Relaxed structures from a DFT study of the gas-phase ligand exchange MoH2Cp2 + AlCl3 → MoHCp2Cl + AlHCl2

They can include metastable forms and fragments. Learned potentials proposed many of the starting structures.

The reactants' complex (1 Al, 10 C, 3 Cl, 12 H and 1 Mo atoms, singlet), relaxed in ωB97X-D3(BJ):
27
pbc="F F F"
Mo 0.146 0.001 -0.067
C -0.87 -1.837 -1.076
H -1.781 -1.74 -1.664
C -0.824 -1.995 0.345
H -1.684 -2.14 0.997
C 0.552 -2.06 0.756
H 0.909 -2.238 1.767
C 1.335 -1.908 -0.42
H 2.423 -1.909 -0.463
C 0.456 -1.766 -1.543
H 0.76 -1.601 -2.577
C 2.054 1.005 -0.717
H 2.886 0.441 -1.134
C 1.854 1.303 0.667
H 2.497 1.017 1.497
C 0.671 2.094 0.759
H 0.227 2.49 1.67
C 0.146 2.274 -0.548
H -0.766 2.819 -0.783
C 0.987 1.592 -1.469
H 0.855 1.556 -2.548
H -1.369 0.473 -0.617
H -0.379 0.139 1.516
Al -2.281 0.424 1.171
Cl -2.596 2.533 1.359
Cl -3.848 -0.475 0.004
Cl -2.36 -0.491 3.117
